Relaxed structures: P-6m2 WC(10-10) on P4/mmm MnAl(101)

3 cells of WC(10-10) on 1 of MnAl(101), with [0001] along [010]; the film is strained by +3.1% and −1.5% in the plane and −0.4% along its normal. The learned potential PET-MAD placed the film on the substrate, for up to three pairs of terminations. DFT then relaxed up to 6 Å on each side of the interface, with the rest of the substrate held and the rest of the film rigid, and the same atoms of each slab alone.

The slab of P4/mmm MnAl(101) alone (12 Al and 12 Mn atoms), relaxed in r2SCAN+rVV10:
24
Lattice="2.7903 0 0 0 8.9842 0 0 0 24" pbc="T T F"
Mn 0 0.318 6.533
Al 1.395 2.564 6.533
Mn 0 4.81 6.533
Al 1.395 7.056 6.533
Mn 0 2.051 8.72
Al 1.395 4.297 8.72
Mn 0 6.543 8.72
Al 1.395 8.789 8.72
Al 1.395 1.538 10.907
Mn 0 3.784 10.907
Al 1.395 6.03 10.907
Mn 0 8.276 10.907
Mn 0 1.014 13.101
Al 1.395 3.257 13.109
Mn 0 5.506 13.101
Al 1.395 7.749 13.109
Al 1.395 0.523 15.295
Mn 0 2.752 15.292
Al 1.395 5.015 15.295
Mn 0 7.244 15.292
Mn 0 4.451 17.508
Mn 0 8.943 17.508
Al 1.395 2.194 17.618
Al 1.395 6.686 17.618

The strained slab of P-6m2 WC(10-10) alone (15 C and 15 W atoms), relaxed in r2SCAN+rVV10:
30
Lattice="2.7903 0 0 0 8.9842 0 0 0 24" pbc="T T F"
C 0 2.983 6.717
C 0 5.978 6.717
C 0 8.972 6.717
W 1.395 1.486 7.311
W 1.395 4.48 7.311
W 1.395 7.475 7.311
C 0 1.486 9.018
C 0 4.48 9.018
C 0 7.475 9.018
W 1.395 2.983 9.83
W 1.395 5.978 9.83
W 1.395 8.973 9.83
C 0 2.983 11.506
C 0 5.978 11.506
C 0 8.973 11.506
W 1.395 1.486 12.334
W 1.395 4.48 12.334
W 1.395 7.475 12.334
C 2.787 1.486 14.01
C 2.787 4.481 14.01
C 2.787 7.476 14.01
W 1.394 2.983 14.856
W 1.394 5.978 14.856
W 1.394 8.973 14.856
C 2.787 2.983 16.564
C 2.787 5.977 16.564
C 2.787 8.972 16.564
W 1.393 1.485 17.267
W 1.393 4.479 17.267
W 1.393 7.474 17.267
